Relaxed structures from a DFT study of CH2CO adsorbed on Mo(111)

They can include metastable forms and reference structures, such as a clean host or a free molecule. Learned potentials proposed many of the starting structures, and made any amorphous part.

A slab (C2H2Mo84O), relaxed in rev-vdW-DF2 with the first 42 atoms held:
89
Lattice="11.7814 0 0 -5.8907 10.203 0 0 0 25" pbc="T T F"
Mo 9.257 0.486 6
Mo 1.683 1.943 6
Mo 5.891 3.401 6
Mo -1.683 4.859 6
Mo 2.525 6.316 6
Mo 6.732 7.774 6
Mo -0.841 9.231 6
Mo 6.732 0.972 6.909
Mo -0.841 2.429 6.909
Mo 3.366 3.887 6.909
Mo 7.574 5.344 6.909
Mo 0 6.802 6.909
Mo 4.208 8.26 6.909
Mo -3.366 9.717 6.909
Mo 0 0 7.818
Mo 4.208 1.458 7.818
Mo 8.415 2.915 7.818
Mo 0.842 4.373 7.818
Mo 5.049 5.83 7.818
Mo -2.525 7.288 7.818
Mo 1.683 8.745 7.818
Mo 9.257 0.486 8.727
Mo 1.683 1.943 8.727
Mo 5.891 3.401 8.727
Mo -1.683 4.859 8.727
Mo 2.525 6.316 8.727
Mo 6.732 7.774 8.727
Mo -0.841 9.231 8.727
Mo 6.732 0.972 9.636
Mo -0.841 2.429 9.636
Mo 3.366 3.887 9.636
Mo 7.574 5.344 9.636
Mo 0 6.802 9.636
Mo 4.208 8.26 9.636
Mo -3.366 9.717 9.636
Mo 0 0 10.545
Mo 4.208 1.458 10.545
Mo 8.415 2.915 10.545
Mo 0.842 4.373 10.545
Mo 5.049 5.83 10.545
Mo -2.525 7.288 10.545
Mo 1.683 8.745 10.545
Mo 9.26 0.487 11.471
Mo 1.682 1.94 11.465
Mo 5.889 3.404 11.462
Mo -1.684 4.857 11.468
Mo 2.526 6.317 11.466
Mo 6.731 7.777 11.469
Mo -0.84 9.229 11.469
Mo 6.731 0.968 12.398
Mo -0.844 2.422 12.353
Mo 3.357 3.889 12.389
Mo 7.576 5.338 12.395
Mo 0.003 6.789 12.402
Mo 4.213 8.259 12.404
Mo -3.37 9.713 12.396
Mo 11.767 0.022 13.316
Mo 4.208 1.458 13.292
Mo 8.429 2.91 13.295
Mo 0.819 4.352 13.291
Mo 5.046 5.832 13.294
Mo -2.526 7.293 13.301
Mo 1.669 8.737 13.301
Mo 1.687 1.969 14.211
Mo -1.657 4.864 14.228
Mo 9.22 0.458 14.254
Mo 5.882 3.404 14.255
Mo 2.499 6.302 14.262
Mo 6.725 7.775 14.28
Mo -0.855 9.227 14.282
Mo 6.729 0.979 15.029
Mo 3.345 3.898 15.015
Mo 7.584 5.327 15.015
Mo 0.01 6.766 15.046
Mo 4.21 8.267 15.031
Mo -3.383 9.735 15.021
Mo -0.863 2.418 15.12
Mo 4.217 1.458 15.739
Mo 5.041 5.828 15.74
Mo -2.538 7.29 15.741
Mo 1.679 8.722 15.746
Mo 0.037 0.012 15.776
Mo 8.392 2.908 15.786
Mo 0.943 4.389 15.916
C -0.25 2.721 17.052
C 10.076 2.778 17.348
O 0.669 3.4 17.688
H -1.98 3.73 17.849
H 9.704 1.893 17.894

A slab (C2H2Mo84O), relaxed in rev-vdW-DF2 with the first 42 atoms held:
89
Lattice="11.7814 0 0 -5.8907 10.203 0 0 0 25" pbc="T T F"
Mo 9.257 0.486 6
Mo 1.683 1.943 6
Mo 5.891 3.401 6
Mo -1.683 4.859 6
Mo 2.525 6.316 6
Mo 6.732 7.774 6
Mo -0.841 9.231 6
Mo 6.732 0.972 6.909
Mo -0.841 2.429 6.909
Mo 3.366 3.887 6.909
Mo 7.574 5.344 6.909
Mo 0 6.802 6.909
Mo 4.208 8.26 6.909
Mo -3.366 9.717 6.909
Mo 0 0 7.818
Mo 4.208 1.458 7.818
Mo 8.415 2.915 7.818
Mo 0.842 4.373 7.818
Mo 5.049 5.83 7.818
Mo -2.525 7.288 7.818
Mo 1.683 8.745 7.818
Mo 9.257 0.486 8.727
Mo 1.683 1.943 8.727
Mo 5.891 3.401 8.727
Mo -1.683 4.859 8.727
Mo 2.525 6.316 8.727
Mo 6.732 7.774 8.727
Mo -0.841 9.231 8.727
Mo 6.732 0.972 9.636
Mo -0.841 2.429 9.636
Mo 3.366 3.887 9.636
Mo 7.574 5.344 9.636
Mo 0 6.802 9.636
Mo 4.208 8.26 9.636
Mo -3.366 9.717 9.636
Mo 0 0 10.545
Mo 4.208 1.458 10.545
Mo 8.415 2.915 10.545
Mo 0.842 4.373 10.545
Mo 5.049 5.83 10.545
Mo -2.525 7.288 10.545
Mo 1.683 8.745 10.545
Mo 9.257 0.483 11.469
Mo 1.679 1.945 11.472
Mo 5.888 3.396 11.462
Mo -1.682 4.864 11.461
Mo 2.524 6.316 11.468
Mo 6.735 7.779 11.465
Mo -0.839 9.233 11.468
Mo 7.578 5.346 12.312
Mo 6.737 0.969 12.398
Mo -0.855 2.424 12.405
Mo 3.365 3.887 12.399
Mo -0.004 6.799 12.4
Mo 4.205 8.245 12.408
Mo -3.37 9.712 12.402
Mo 11.766 0 13.304
Mo 4.202 1.452 13.296
Mo 8.401 2.928 13.278
Mo 0.835 4.365 13.296
Mo 5.072 5.822 13.269
Mo -2.536 7.285 13.299
Mo 1.681 8.746 13.299
Mo 5.894 3.404 14.22
Mo 9.238 0.505 14.281
Mo 1.672 1.935 14.285
Mo -1.704 4.84 14.253
Mo 2.543 6.314 14.28
Mo 6.699 7.758 14.261
Mo -0.86 9.22 14.283
Mo 6.74 0.992 15.033
Mo -0.891 2.429 15.041
Mo 3.386 3.901 15.017
Mo 7.614 5.342 15.018
Mo -0.016 6.789 15.019
Mo 4.201 8.225 15.037
Mo -3.381 9.7 15.027
Mo 11.77 0.004 15.743
Mo 4.195 1.441 15.738
Mo 0.831 4.372 15.732
Mo 1.672 8.746 15.741
Mo -2.516 7.303 15.77
Mo 8.356 2.907 15.877
Mo 5.056 5.76 15.857
C 7.345 4.894 17.11
O 6.096 5.165 17.49
H 9.271 4.217 17.787
C 8.184 4.076 17.883
H 7.826 3.649 18.827

A slab (C2H2Mo84O), relaxed in rev-vdW-DF2 with the first 42 atoms held:
89
Lattice="11.7814 0 0 -5.8907 10.203 0 0 0 25" pbc="T T F"
Mo 9.257 0.486 6
Mo 1.683 1.943 6
Mo 5.891 3.401 6
Mo -1.683 4.859 6
Mo 2.525 6.316 6
Mo 6.732 7.774 6
Mo -0.841 9.231 6
Mo 6.732 0.972 6.909
Mo -0.841 2.429 6.909
Mo 3.366 3.887 6.909
Mo 7.574 5.344 6.909
Mo 0 6.802 6.909
Mo 4.208 8.26 6.909
Mo -3.366 9.717 6.909
Mo 0 0 7.818
Mo 4.208 1.458 7.818
Mo 8.415 2.915 7.818
Mo 0.842 4.373 7.818
Mo 5.049 5.83 7.818
Mo -2.525 7.288 7.818
Mo 1.683 8.745 7.818
Mo 9.257 0.486 8.727
Mo 1.683 1.943 8.727
Mo 5.891 3.401 8.727
Mo -1.683 4.859 8.727
Mo 2.525 6.316 8.727
Mo 6.732 7.774 8.727
Mo -0.841 9.231 8.727
Mo 6.732 0.972 9.636
Mo -0.841 2.429 9.636
Mo 3.366 3.887 9.636
Mo 7.574 5.344 9.636
Mo 0 6.802 9.636
Mo 4.208 8.26 9.636
Mo -3.366 9.717 9.636
Mo 0 0 10.545
Mo 4.208 1.458 10.545
Mo 8.415 2.915 10.545
Mo 0.842 4.373 10.545
Mo 5.049 5.83 10.545
Mo -2.525 7.288 10.545
Mo 1.683 8.745 10.545
Mo 9.262 0.486 11.456
Mo 1.677 1.949 11.462
Mo 5.887 3.4 11.468
Mo -1.679 4.859 11.471
Mo 2.524 6.319 11.471
Mo 6.736 7.768 11.47
Mo -0.849 9.232 11.466
Mo 6.729 0.965 12.316
Mo -0.848 2.435 12.392
Mo 3.362 3.883 12.398
Mo 7.581 5.327 12.415
Mo 0.008 6.802 12.414
Mo 4.21 8.251 12.39
Mo -3.361 9.713 12.4
Mo 4.193 1.453 13.294
Mo 8.399 2.885 13.305
Mo 0.833 4.382 13.305
Mo 5.048 5.833 13.302
Mo -2.523 7.277 13.31
Mo 1.674 8.773 13.275
Mo -5.883 10.199 13.293
Mo 9.268 0.468 14.18
Mo 5.891 3.405 14.23
Mo -0.826 9.204 14.249
Mo 1.669 1.944 14.263
Mo -1.704 4.85 14.275
Mo 2.497 6.358 14.282
Mo 6.747 7.759 14.271
Mo 6.647 0.98 15.001
Mo -0.882 2.42 15.024
Mo 3.361 3.885 15.018
Mo 4.194 8.265 15.012
Mo -3.359 9.723 15.03
Mo 7.581 5.292 15.051
Mo 0.027 6.832 15.058
Mo 0.826 4.365 15.745
Mo 5.04 5.823 15.738
Mo -5.872 10.2 15.742
Mo 4.17 1.481 15.792
Mo -2.533 7.272 15.75
Mo 8.437 2.72 15.867
Mo 1.809 8.883 15.896
C 7.501 1.08 17.074
C 6.064 1.27 17.263
H 5.751 2.3 17.522
O 2.072 10.069 17.485
H 5.579 0.476 17.862

A slab (C2H2Mo84O), relaxed in rev-vdW-DF2 with the first 42 atoms held:
89
Lattice="11.7814 0 0 -5.8907 10.203 0 0 0 25" pbc="T T F"
Mo 9.257 0.486 6
Mo 1.683 1.943 6
Mo 5.891 3.401 6
Mo -1.683 4.859 6
Mo 2.525 6.316 6
Mo 6.732 7.774 6
Mo -0.841 9.231 6
Mo 6.732 0.972 6.909
Mo -0.841 2.429 6.909
Mo 3.366 3.887 6.909
Mo 7.574 5.344 6.909
Mo 0 6.802 6.909
Mo 4.208 8.26 6.909
Mo -3.366 9.717 6.909
Mo 0 0 7.818
Mo 4.208 1.458 7.818
Mo 8.415 2.915 7.818
Mo 0.842 4.373 7.818
Mo 5.049 5.83 7.818
Mo -2.525 7.288 7.818
Mo 1.683 8.745 7.818
Mo 9.257 0.486 8.727
Mo 1.683 1.943 8.727
Mo 5.891 3.401 8.727
Mo -1.683 4.859 8.727
Mo 2.525 6.316 8.727
Mo 6.732 7.774 8.727
Mo -0.841 9.231 8.727
Mo 6.732 0.972 9.636
Mo -0.841 2.429 9.636
Mo 3.366 3.887 9.636
Mo 7.574 5.344 9.636
Mo 0 6.802 9.636
Mo 4.208 8.26 9.636
Mo -3.366 9.717 9.636
Mo 0 0 10.545
Mo 4.208 1.458 10.545
Mo 8.415 2.915 10.545
Mo 0.842 4.373 10.545
Mo 5.049 5.83 10.545
Mo -2.525 7.288 10.545
Mo 1.683 8.745 10.545
Mo 9.255 0.49 11.461
Mo 1.683 1.944 11.467
Mo 5.89 3.398 11.469
Mo -1.681 4.861 11.471
Mo 2.527 6.313 11.465
Mo 6.732 7.767 11.461
Mo -0.844 9.233 11.469
Mo 4.209 8.246 12.314
Mo 6.729 0.96 12.397
Mo -0.839 2.421 12.396
Mo 3.364 3.883 12.402
Mo 7.57 5.341 12.402
Mo 0.001 6.804 12.411
Mo -3.379 9.719 12.404
Mo 4.203 1.451 13.296
Mo 8.411 2.918 13.296
Mo 0.826 4.375 13.299
Mo 5.041 5.832 13.298
Mo -2.526 7.293 13.299
Mo 1.706 8.738 13.271
Mo 5.87 10.187 13.278
Mo 9.257 0.469 14.216
Mo 1.657 1.926 14.278
Mo 5.878 3.411 14.285
Mo -1.697 4.862 14.288
Mo 2.498 6.333 14.264
Mo 6.719 7.795 14.257
Mo -0.82 9.22 14.279
Mo 6.743 0.947 15.014
Mo -0.844 2.393 15.03
Mo 3.351 3.891 15.02
Mo 7.558 5.355 15.029
Mo 0.014 6.827 15.045
Mo 4.244 8.232 15.025
Mo -3.407 9.732 15.033
Mo 4.193 1.452 15.736
Mo 8.399 2.915 15.737
Mo 0.834 4.351 15.742
Mo -2.531 7.29 15.736
Mo 5.052 5.795 15.768
Mo 11.727 0.029 15.877
Mo 1.713 8.796 15.859
C 4.153 8.768 17.111
O 2.893 8.973 17.494
H 6.192 8.693 17.791
C 5.233 9.225 17.882
H 5.056 9.76 18.823

A slab (C2H2Mo84O), relaxed in rev-vdW-DF2 with the first 42 atoms held:
89
Lattice="11.7814 0 0 -5.8907 10.203 0 0 0 25" pbc="T T F"
Mo 9.257 0.486 6
Mo 1.683 1.943 6
Mo 5.891 3.401 6
Mo -1.683 4.859 6
Mo 2.525 6.316 6
Mo 6.732 7.774 6
Mo -0.841 9.231 6
Mo 6.732 0.972 6.909
Mo -0.841 2.429 6.909
Mo 3.366 3.887 6.909
Mo 7.574 5.344 6.909
Mo 0 6.802 6.909
Mo 4.208 8.26 6.909
Mo -3.366 9.717 6.909
Mo 0 0 7.818
Mo 4.208 1.458 7.818
Mo 8.415 2.915 7.818
Mo 0.842 4.373 7.818
Mo 5.049 5.83 7.818
Mo -2.525 7.288 7.818
Mo 1.683 8.745 7.818
Mo 9.257 0.486 8.727
Mo 1.683 1.943 8.727
Mo 5.891 3.401 8.727
Mo -1.683 4.859 8.727
Mo 2.525 6.316 8.727
Mo 6.732 7.774 8.727
Mo -0.841 9.231 8.727
Mo 6.732 0.972 9.636
Mo -0.841 2.429 9.636
Mo 3.366 3.887 9.636
Mo 7.574 5.344 9.636
Mo 0 6.802 9.636
Mo 4.208 8.26 9.636
Mo -3.366 9.717 9.636
Mo 0 0 10.545
Mo 4.208 1.458 10.545
Mo 8.415 2.915 10.545
Mo 0.842 4.373 10.545
Mo 5.049 5.83 10.545
Mo -2.525 7.288 10.545
Mo 1.683 8.745 10.545
Mo 9.255 0.482 11.461
Mo 1.689 1.938 11.465
Mo 5.893 3.394 11.467
Mo -1.678 4.861 11.462
Mo 2.525 6.32 11.463
Mo 6.735 7.778 11.466
Mo -0.842 9.234 11.48
Mo 6.726 0.967 12.403
Mo -0.842 2.42 12.39
Mo 3.366 3.883 12.392
Mo 7.57 5.339 12.389
Mo 0.002 6.805 12.404
Mo 4.211 8.255 12.4
Mo -3.363 9.71 12.414
Mo 4.208 1.452 13.301
Mo 8.416 2.912 13.281
Mo 0.845 4.365 13.281
Mo 5.044 5.834 13.287
Mo -2.525 7.285 13.293
Mo 1.671 8.752 13.288
Mo 5.885 10.199 13.293
Mo 9.236 0.446 14.273
Mo 1.678 1.954 14.273
Mo 5.869 3.423 14.277
Mo -1.699 4.845 14.269
Mo 2.536 6.343 14.279
Mo 6.751 7.761 14.281
Mo -0.838 9.207 14.365
Mo 6.766 1.051 15.045
Mo -0.85 2.417 15.006
Mo 3.357 3.892 15.022
Mo 7.569 5.328 15.021
Mo 0.043 6.723 15.014
Mo 4.212 8.243 15.032
Mo -3.458 9.724 15.059
Mo 0.838 4.353 15.748
Mo 5.048 5.827 15.745
Mo -2.507 7.215 15.743
Mo 11.752 0.018 15.76
Mo 4.233 1.514 15.77
Mo 8.432 2.938 15.754
Mo 1.659 8.696 15.837
C -1.641 9.384 16.539
C -0.242 9.975 16.489
H -2.466 10.139 16.943
H -1.644 8.614 17.363
O 0.63 9.45 17.392
